Relaxed crystal structures

LaAuSn (P63mc), relaxed in r2SCAN:
{"group": "P6_3mc", "cell": {"a": 4.683, "c": 9.216}, "sites": [["Sn", "2a", 0, 0, 0], ["La", "2b", "1/3", "2/3", 0.2447], ["Au", "2b", "1/3", "2/3", 0.576]]}

Ca3La3Au8 (R3), relaxed in r2SCAN:
{"group": "R3", "cell": {"a": 13.895, "c": 6.176}, "sites": [["La", "9b", 0.0399, 0.2022, 0.2324], ["Ca", "9b", 0.9551, 0.7839, 0.7627], ["Au", "9b", 0.2809, 0.2228, 0.2855], ["Au", "9b", 0.7277, 0.7798, 0.7198], ["Au", "3a", 0, 0, -0.0399], ["Au", "3a", 0, 0, 0.5159]]}

La3Au3PbSn2 (P63mc), relaxed in r2SCAN:
{"group": "P6_3mc", "cell": {"a": 4.858, "c": 24.631}, "sites": [["La", "2b", "1/3", "2/3", 0], ["La", "2b", "1/3", "2/3", 0.1611], ["La", "2a", 0, 0, 0.3295], ["Sn", "2a", 0, 0, 0.0758], ["Sn", "2b", "1/3", "2/3", 0.7432], ["Pb", "2b", "1/3", "2/3", 0.4115], ["Au", "2b", "1/3", "2/3", 0.5989], ["Au", "2b", "1/3", "2/3", 0.2823], ["Au", "2a", 0, 0, 0.4537]]}

CaLa2Au4Sn3 (P3m1), relaxed in r2SCAN:
{"group": "P3m1", "cell": {"a": 4.9, "c": 12.362}, "sites": [["La", "1a", 0, 0, 0], ["Ca", "1b", "1/3", "2/3", 0.3237], ["La", "1c", "2/3", "1/3", 0.6701], ["Sn", "1c", "2/3", "1/3", 0.1716], ["Sn", "1a", 0, 0, 0.4891], ["Sn", "1b", "1/3", "2/3", 0.8369], ["Au", "1a", 0, 0, 0.2378], ["Au", "1c", "2/3", "1/3", 0.4157], ["Au", "1b", "1/3", "2/3", 0.5863], ["Au", "1c", "2/3", "1/3", 0.9145]]}

CaLa2Au3Sn3 (R3m), relaxed in r2SCAN:
{"group": "R3m", "cell": {"a": 4.733, "c": 36.913}, "sites": [["Ca", "3a", 0, 0, 0], ["La", "3a", 0, 0, 0.1081], ["La", "3a", 0, 0, 0.2192], ["Sn", "3a", 0, 0, 0.3814], ["Sn", "3a", 0, 0, 0.8276], ["Sn", "3a", 0, 0, 0.6094], ["Au", "3a", 0, 0, 0.7272], ["Au", "3a", 0, 0, 0.5078], ["Au", "3a", 0, 0, 0.3011]]}

La3Au4InSn2 (P3m1), relaxed in r2SCAN:
{"group": "P3m1", "cell": {"a": 4.927, "c": 12.595}, "sites": [["La", "1a", 0, 0, 0], ["La", "1b", "1/3", "2/3", 0.3282], ["La", "1c", "2/3", "1/3", 0.6814], ["Sn", "1c", "2/3", "1/3", 0.1651], ["In", "1a", 0, 0, 0.4965], ["Sn", "1b", "1/3", "2/3", 0.84], ["Au", "1a", 0, 0, 0.2347], ["Au", "1c", "2/3", "1/3", 0.4415], ["Au", "1b", "1/3", "2/3", 0.5917], ["Au", "1c", "2/3", "1/3", 0.9219]]}
